Relaxed point defects in CaSbBO5 (C2/c)

Each is one defect in a periodic cell, named by the atoms that it adds and removes. Nearby atoms may have rearranged, and its site needn't be the most stable one. Unless it was free, the lattice is the bulk crystal's, which may come from another functional.

One B vacancy (B11Ca12O60Sb12, net moment 1 μB), relaxed in r2SCAN:
95
Lattice="6.4331 -8.4225 -0.0092 2.8957 8.4225 -6.3786 -2.8957 16.845 6.3786" pbc="T T T"
Ca 5.582 5.409 -5.183
O 5.426 7.666 -4.954
B 2.242 6.871 -4.713
O 2.102 11.88 -4.535
Ca 8.055 1.226 -4.173
O 7.514 6.218 -4.095
O 4.362 10.166 -4.051
O 2.944 7.806 -3.819
O 6.127 3.854 -3.481
Sb 4.791 8.368 -3.307
Sb 7.809 4.599 -3.112
O 6.427 0.273 -2.95
Sb 1.43 4.451 -2.997
O 3.315 4.944 -2.674
O 6.61 9.059 -2.666
O 3.232 13.286 -2.611
O 5.065 6.625 -2.388
O 4.924 -1.885 -2.253
Ca 4.44 2.949 -2.198
O 1.859 2.622 -2.11
Ca 4.318 11.381 -2.09
O 3.959 0.742 -1.798
O 2.013 10.364 -1.826
B 3.986 5.839 -1.728
B 3.915 14.211 -1.675
O 4.266 9.164 -1.619
B 0.798 18.466 -1.594
O 0.92 13.458 -1.295
O 0.902 5.131 -1.248
Ca 6.825 -1.053 -1.146
B 1.084 1.992 -1.146
O 3.005 6.745 -1.056
O 1.736 9.327 -1.081
Ca 6.84 7.236 -0.98
O 2.967 15.077 -0.991
O 6.17 10.859 -0.896
O 6.249 -5.926 -0.8
O 2.929 -1.733 -0.847
O 1.483 17.58 -0.655
O 1.486 0.786 -0.614
O 5.891 2.454 -0.613
O 4.557 4.942 -0.642
O 4.517 13.218 -0.594
O 4.529 -3.654 -0.513
Sb 3.304 16.838 -0.165
Sb 3.336 0.098 -0.113
Sb 3.469 8.387 -0.095
Sb 6.292 4.13 0.08
Sb 6.295 12.575 0.107
Sb 6.321 -4.188 0.168
O 5.153 -0.522 0.541
O 1.759 11.849 0.602
O 5.09 16.285 0.585
O 1.689 20.294 0.645
O 1.709 3.486 0.666
O 5.138 7.791 0.673
O 3.428 10.153 0.813
O 3.362 18.583 0.803
O 3.461 1.807 0.899
O 0.273 22.82 0.902
Ca 2.801 5.401 0.968
O 0.218 5.996 0.997
O 0.229 14.31 0.988
O 2.194 7.639 1.146
Ca 2.838 13.749 1.131
B 2.196 10.72 1.218
O 2.281 15.946 1.246
B 2.095 19.081 1.172
B 2.422 2.601 1.591
B -0.715 6.929 1.631
O 5.581 11.884 1.741
B -0.708 15.146 1.74
O -0.697 11.936 1.819
Ca 5.406 1.333 2.001
O 1.408 10.065 2.15
O 1.324 18.438 2.128
O 4.608 5.987 2.319
Ca 5.282 9.66 2.295
O 4.73 14.542 2.324
O 3.093 3.607 2.612
O -0.057 7.78 2.61
O -0.079 16.045 2.684
O 3.199 12.322 2.924
Sb 1.801 8.222 3.001
Sb 1.776 16.59 3.012
Sb 4.893 4.293 3.325
O 3.586 8.685 3.399
O 0.266 13.32 3.899
O 2.052 6.514 3.992
O -1.142 10.917 4.099
Ca 1.492 11.423 4.177
O 1.193 9.171 4.63
B 0.958 14.228 4.778
O -2.234 13.445 4.954
Ca 3.948 7.276 5.19
